Relaxed structures: R-3m TlBiS2(0001) on R-3m Bi2Se3(0001)

2 cells of TlBiS2(0001) on 2 of Bi2Se3(0001), with [11-20] along [1-210]; the film is strained by +1.1% and +1.1% in the plane and −1.2% along its normal. The learned potential PET-MAD placed the film on the substrate, for up to three pairs of terminations. DFT then relaxed up to 6 Å on each side of the interface, with the rest of the substrate held and the rest of the film rigid, and the same atoms of each slab alone.

The interface (18 Bi, 12 S, 18 Se and 6 Tl atoms), relaxed in r2SCAN+rVV10:
54
Lattice="4.1476 0 0 0 7.1838 0 0 0 64" pbc="T T F"
Se 0.008 0.007 6.973
Se 2.082 3.599 6.973
Bi 2.08 1.204 8.512
Bi 0.006 4.795 8.512
Se 0.005 2.398 10.449
Se 2.079 5.99 10.449
Bi 0 0 12.368
Bi 2.074 3.592 12.368
Se 2.074 1.197 13.927
Se 0 4.789 13.927
Se 0 2.395 16.673
Se 2.074 5.986 16.673
Bi 0 0 18.232
Bi 2.074 3.592 18.232
Se 2.074 1.197 20.167
Se 0 4.789 20.167
Bi 0 2.395 22.103
Bi 2.074 5.986 22.103
Se 0 0 23.662
Se 2.074 3.592 23.662
Se 2.074 1.197 26.408
Se 0 4.789 26.408
Bi 0 2.395 27.967
Bi 2.074 5.986 27.967
Se 2.074 3.602 29.917
Se 0.001 7.161 29.899
Bi 2.075 1.18 31.806
Bi 0.001 4.79 31.853
Se 0.002 2.352 33.377
Se 2.075 6.006 33.408
Tl 2.087 3.553 35.837
S 2.091 1.24 37.602
S 0.015 4.773 37.564
Bi 0.017 2.381 39.11
Bi 2.092 5.994 39.128
S 2.091 3.643 40.681
S 0.016 7.153 40.658
Tl 2.093 1.21 42.746
Tl 0.019 4.802 42.746
S 0.015 2.408 44.831
S 2.089 6 44.831
Bi 0.016 0.012 46.378
Bi 2.09 3.603 46.378
S 2.091 1.209 47.925
S 0.017 4.801 47.925
Tl 0.019 2.408 50.008
Tl 2.093 6 50.008
S 0.015 0.098 52.124
S 2.09 3.504 52.083
Bi 2.087 1.222 53.646
Bi 0.016 4.81 53.657
S 0.017 2.501 55.223
S 2.091 5.908 55.163
Tl 2.096 3.668 57.054

The strained slab of R-3m TlBiS2(0001) alone (6 Bi, 12 S and 6 Tl atoms), relaxed in r2SCAN+rVV10:
24
Lattice="4.1476 0 0 0 7.1838 0 0 0 34.56" pbc="T T F"
Tl 2.101 3.52 6.667
S 0.027 4.711 8.423
S 2.1 1.269 8.49
Bi 0.027 2.378 9.99
Bi 2.101 5.964 10.022
S 0.026 7.114 11.525
S 2.1 3.654 11.562
Tl 2.102 1.193 13.648
Tl 0.029 4.785 13.648
S 0.024 2.391 15.733
S 2.098 5.982 15.733
Bi 2.1 3.586 17.28
Bi 0.026 7.178 17.28
S 2.1 1.192 18.827
S 0.027 4.784 18.827
Tl 0.029 2.39 20.911
Tl 2.102 5.982 20.911
S 0.025 0.081 23.026
S 2.099 3.487 22.985
Bi 2.097 1.205 24.548
Bi 0.026 4.793 24.559
S 0.027 2.484 26.125
S 2.1 5.891 26.064
Tl 2.106 3.651 27.956
